Relaxed structures from a DFT study of N on As's site in GaAlAs2 (P-4m2)

They can include metastable forms and reference structures, such as a clean host or a free molecule. Learned potentials proposed many of the starting structures, and made any amorphous part.

A periodic cell (Al12As23Ga12N, charge +2), relaxed in DD-RSH-CAM:
48
Lattice="-4.0142 -8.0284 -5.6691 4.0142 -8.0284 5.6691 -8.0284 4.0142 5.6691" pbc="T T T"
As -4.054 -9.135 -3.824
N -4.032 -6.977 -3.824
Al -2.368 -6.358 -3.05
Al -5.666 -6.321 -2.977
Al -1.956 -9.865 -2.737
As -2.177 -4.17 -1.684
As -5.911 -4.186 -1.594
As -2.068 -11.99 -1.48
As -6.109 -8.003 -1.28
As -1.969 -7.957 -1.267
Ga -7.924 -4.05 -0.114
Ga -4.026 -4.03 -0.037
Ga -4.006 -12.05 0.061
Ga -4.041 -8.063 0.064
As -8.075 -5.966 1.426
As -4.028 -6.013 1.41
As -8.19 -2.087 1.374
As -4.05 -2.027 1.406
As -3.986 -10.054 1.47
As 0.059 -9.956 1.487
As -0.022 -5.934 1.486
Al -6.024 -10.03 2.795
Al -6.037 -5.983 2.795
Al -6.115 -2.037 2.758
Al -1.984 -10.091 2.864
Al -2.069 -6.037 2.857
Al -2.134 -1.917 2.956
As -5.979 -11.998 4.218
As -2.006 -8.066 4.242
As -5.972 -8.019 4.2
As 1.967 -7.975 4.227
As -6.01 -3.996 4.222
As -1.944 -4.009 4.217
As -6.02 0.015 4.169
Ga -8.137 -0.472 5.213
Ga -8.02 -7.546 5.353
Ga -8.025 -11.811 5.544
Ga -3.978 -4.014 5.615
Ga -4.004 -8.061 5.695
Ga -0.026 -8.019 5.695
Ga -7.951 -3.927 5.713
Ga -4.115 0.027 5.756
As -3.933 -6.019 7.054
As 0.185 -6.041 7.127
As -4.007 -2.025 7.066
Al -5.9 -6.014 8.497
Al -1.925 -5.978 8.459
Al -5.975 -1.972 8.471
